Relaxed crystal structures

Sc6WO12 (R-3), relaxed in HSE06:
{"group": "R-3", "cell": {"a": 9.234, "c": 8.716}, "sites": [["Sc", "18f", 0.0324, 0.249, 0.639], ["W", "3a", 0, 0, 0], ["O", "18f", 0.0228, 0.1834, 0.8798], ["O", "18f", 0.0237, 0.2171, 0.3947]]}

TiWO5 (P-1), relaxed in HSE06:
{"group": "P-1", "cell": {"a": 6.718, "b": 4.762, "c": 5.415, "alpha": 90.61, "beta": 102.25, "gamma": 68.32}, "sites": [["W", "2i", 0.2705, 0.1122, 0.2674], ["Ti", "2i", 0.2985, 0.6075, 0.7597], ["O", "2i", 0.0022, 0.1107, 0.2476], ["O", "2i", 0.2261, 0.3358, 0.9924], ["O", "2i", 0.2209, 0.4426, 0.4831], ["O", "2i", 0.5926, 0.1315, 0.3774], ["O", "2i", 0.5918, 0.2668, 0.8629]]}

Ti5WO13 (P-1), relaxed in HSE06:
{"group": "P-1", "cell": {"a": 16.114, "b": 4.588, "c": 5.487, "alpha": 90.42, "beta": 95.23, "gamma": 81.3}, "sites": [["W", "2i", 0.103, 0.2009, 0.2372], ["Ti", "2i", 0.1154, 0.6986, 0.7308], ["Ti", "2i", 0.2722, 0.1251, 0.6169], ["Ti", "2i", 0.2709, 0.6054, 0.1218], ["Ti", "2i", 0.4228, 0.0355, 0.3037], ["Ti", "2i", 0.4231, 0.5496, 0.804], ["O", "2i", 0.0022, 0.0884, 0.2486], ["O", "2i", 0.0812, 0.4362, 0.983], ["O", "2i", 0.0813, 0.4949, 0.4768], ["O", "2i", 0.1641, 0.9697, 0.5475], ["O", "2i", 0.1629, 0.8886, 0.0613], ["O", "2i", 0.2226, 0.3589, 0.3019], ["O", "2i", 0.2216, 0.436, 0.8029], ["O", "2i", 0.3224, 0.8615, 0.3396], ["O", "2i", 0.3221, 0.8279, 0.8373], ["O", "2i", 0.3725, 0.2963, 0.5866], ["O", "2i", 0.3724, 0.3384, 0.0864], ["O", "2i", 0.4753, 0.7874, 0.6129], ["O", "2i", 0.4751, 0.7383, 0.1128]]}

Ti5WO13 (P-1), relaxed in HSE06:
{"group": "P-1", "cell": {"a": 16.174, "b": 4.665, "c": 5.427, "alpha": 90.36, "beta": 91.64, "gamma": 81.18}, "sites": [["W", "2i", 0.1017, 0.1985, 0.2092], ["Ti", "2i", 0.1153, 0.6997, 0.6978], ["Ti", "2i", 0.2712, 0.12, 0.5394], ["Ti", "2i", 0.2671, 0.5986, 0.049], ["Ti", "2i", 0.4209, 0.0346, 0.8416], ["Ti", "2i", 0.4246, 0.5527, 0.3361], ["O", "2i", 0.0009, 0.0989, 0.2474], ["O", "2i", 0.0832, 0.4141, 0.9452], ["O", "2i", 0.0835, 0.509, 0.4375], ["O", "2i", 0.1591, 0.9894, 0.5248], ["O", "2i", 0.159, 0.8704, 0.0401], ["O", "2i", 0.2253, 0.3253, 0.2402], ["O", "2i", 0.2241, 0.4655, 0.7423], ["O", "2i", 0.3147, 0.9135, 0.8298], ["O", "2i", 0.3148, 0.7841, 0.3319], ["O", "2i", 0.3767, 0.2502, 0.5544], ["O", "2i", 0.377, 0.3776, 0.0541], ["O", "2i", 0.4689, 0.8262, 0.1385], ["O", "2i", 0.4692, 0.7051, 0.6388]]}

Ti5WO13 (P-1), relaxed in r2SCAN:
{"group": "P-1", "cell": {"a": 16.197, "b": 4.678, "c": 5.434, "alpha": 90.24, "beta": 91.65, "gamma": 81.26}, "sites": [["W", "2i", 0.1015, 0.1989, 0.2063], ["Ti", "2i", 0.1142, 0.7017, 0.6955], ["Ti", "2i", 0.271, 0.1203, 0.5335], ["Ti", "2i", 0.2673, 0.6016, 0.0414], ["Ti", "2i", 0.4209, 0.0334, 0.8447], ["Ti", "2i", 0.4238, 0.5489, 0.3397], ["O", "2i", 0.0007, 0.0954, 0.2473], ["O", "2i", 0.0822, 0.4125, 0.9391], ["O", "2i", 0.0826, 0.5121, 0.4315], ["O", "2i", 0.1585, 0.9921, 0.5242], ["O", "2i", 0.1586, 0.8695, 0.0389], ["O", "2i", 0.2249, 0.3247, 0.2364], ["O", "2i", 0.2239, 0.4665, 0.7385], ["O", "2i", 0.3141, 0.913, 0.8304], ["O", "2i", 0.3143, 0.7845, 0.3319], ["O", "2i", 0.3769, 0.2513, 0.5516], ["O", "2i", 0.3772, 0.3776, 0.0516], ["O", "2i", 0.4686, 0.8273, 0.1395], ["O", "2i", 0.4688, 0.7048, 0.6398]]}

Pb3WO6 (R3), relaxed in HSE06:
{"group": "R3", "cell": {"a": 6.049, "c": 15.705}, "sites": [["W", "3a", 0, 0, 0.003], ["Pb", "3a", 0, 0, 0.5219], ["Pb", "3a", 0, 0, 0.29], ["Pb", "3a", 0, 0, 0.7993], ["O", "9b", 0.0768, 0.2961, 0.0566], ["O", "9b", 0.9573, 0.7294, 0.9128]]}

Ti5WO13 (C2), relaxed in HSE06:
{"group": "C2", "cell": {"a": 31.849, "b": 4.666, "c": 5.424, "beta": 91.58}, "sites": [["W", "4c", 0.0538, 0.26, 0.9609], ["Ti", "4c", 0.0526, 0.7709, 0.4532], ["Ti", "4c", 0.1349, 0.2634, 0.2918], ["Ti", "4c", 0.1342, 0.7466, 0.7747], ["Ti", "4c", 0.2122, 0.2461, 0.6], ["Ti", "4c", 0.2097, 0.7612, 0.0927], ["O", "2a", 0, 0.0959, 0], ["O", "2b", 0, 0.9012, 0.5], ["O", "4c", 0.0415, 0.4493, 0.6924], ["O", "4c", 0.0409, 0.5447, 0.1845], ["O", "4c", 0.0795, 0.0622, 0.276], ["O", "4c", 0.0789, 0.9439, 0.7868], ["O", "4c", 0.1116, 0.4283, 0.9883], ["O", "4c", 0.1124, 0.5683, 0.4923], ["O", "4c", 0.1569, 0.0633, 0.5816], ["O", "4c", 0.1573, 0.9369, 0.082], ["O", "4c", 0.1884, 0.4374, 0.3029], ["O", "4c", 0.188, 0.5636, 0.8024], ["O", "4c", 0.2342, 0.0618, 0.8875], ["O", "4c", 0.2345, 0.94, 0.3885]]}

Bi2WO6 (P2/c), relaxed in HSE06:
{"group": "P2/c", "cell": {"a": 7.824, "b": 5.62, "c": 12.249, "beta": 104.16}, "sites": [["W", "4g", 0.2768, 0.2523, 0.3974], ["Bi", "2e", 0, 0.7622, 0.25], ["Bi", "2f", 0.5, 0.6629, 0.25], ["Bi", "4g", 0.2172, 0.2196, 0.0998], ["O", "4g", 0.1828, 0.5393, 0.4127], ["O", "4g", 0.4932, 0.3769, 0.3693], ["O", "4g", 0.2785, 0.0475, 0.2694], ["O", "4g", 0.3766, 0.1481, 0.5322], ["O", "4g", 0.0614, 0.09, 0.3895], ["O", "4g", 0.2063, 0.5325, 0.193]]}

Ti5WO13 (P21/c), relaxed in HSE06:
{"group": "P2_1/n", "cell": {"a": 31.952, "b": 4.664, "c": 5.425, "beta": 91.58}, "sites": [["W", "4e", 0.0512, 0.2505, 0.2082], ["Ti", "4e", 0.0573, 0.7575, 0.6966], ["Ti", "4e", 0.1353, 0.2615, 0.537], ["Ti", "4e", 0.1341, 0.7404, 0.0439], ["Ti", "4e", 0.2111, 0.251, 0.8409], ["Ti", "4e", 0.2115, 0.7685, 0.3425], ["O", "4e", 0.0007, 0.0994, 0.2485], ["O", "4e", 0.0415, 0.459, 0.9446], ["O", "4e", 0.0419, 0.5535, 0.4367], ["O", "4e", 0.0797, 0.0742, 0.5251], ["O", "4e", 0.0795, 0.9551, 0.0401], ["O", "4e", 0.1127, 0.4444, 0.2398], ["O", "4e", 0.1121, 0.5838, 0.7419], ["O", "4e", 0.1573, 0.0792, 0.8299], ["O", "4e", 0.1574, 0.9509, 0.3321], ["O", "4e", 0.1884, 0.451, 0.553], ["O", "4e", 0.1885, 0.5778, 0.0543], ["O", "4e", 0.2345, 0.0748, 0.1385], ["O", "4e", 0.2345, 0.9534, 0.6385]]}

Ti5WO13 (P-1), relaxed in HSE06:
{"group": "P-1", "cell": {"a": 31.974, "b": 4.66, "c": 5.426, "alpha": 90.28, "beta": 91.59, "gamma": 89.55}, "sites": [["W", "2i", 0.0447, 0.0079, 0.1763], ["W", "2i", 0.1467, 0.5067, 0.5954], ["Ti", "2i", 0.0385, 0.4953, 0.6911], ["Ti", "2i", 0.1533, 0.0137, 0.0842], ["Ti", "2i", 0.2314, 0.5108, 0.9238], ["Ti", "2i", 0.2294, 0.9904, 0.4332], ["Ti", "2i", 0.3064, 0.5015, 0.2287], ["Ti", "2i", 0.308, 0.0161, 0.7249], ["Ti", "2i", 0.385, 0.5069, 0.5429], ["Ti", "2i", 0.3835, -0.0055, 0.0491], ["Ti", "2i", 0.4608, 0.499, 0.8428], ["Ti", "2i", 0.4622, 0.0096, 0.3381], ["O", "2i", 0.053, 0.8032, 0.443], ["O", "2i", 0.0541, 0.7004, 0.9518], ["O", "2i", 0.0174, 0.1805, 0.8571], ["O", "2i", 0.0172, 0.3145, 0.3421], ["O", "2i", 0.0963, 0.3569, 0.6347], ["O", "2i", 0.0954, 0.1545, 0.1393], ["O", "2i", 0.1373, 0.7121, 0.3308], ["O", "2i", 0.1376, 0.8086, 0.8229], ["O", "2i", 0.1754, 0.3265, 0.9114], ["O", "2i", 0.1753, 0.2071, 0.4265], ["O", "2i", 0.2084, 0.6953, 0.6263], ["O", "2i", 0.2078, 0.8348, 0.1288], ["O", "2i", 0.2532, 0.3279, 0.216], ["O", "2i", 0.2532, 0.1994, 0.7182], ["O", "2i", 0.2841, 0.6973, 0.9401], ["O", "2i", 0.2843, 0.8233, 0.4403], ["O", "2i", 0.3303, 0.3181, 0.5242], ["O", "2i", 0.3304, 0.1982, 0.0246], ["O", "2i", 0.3612, 0.6983, 0.2481], ["O", "2i", 0.361, 0.8171, 0.7481], ["O", "2i", 0.4076, 0.3162, 0.8293], ["O", "2i", 0.4075, 0.1949, 0.3301], ["O", "2i", 0.4382, 0.6922, 0.5565], ["O", "2i", 0.4383, 0.8128, 0.0561], ["O", "2i", 0.4846, 0.3093, 0.1378], ["O", "2i", 0.4848, 0.1912, 0.6379]]}
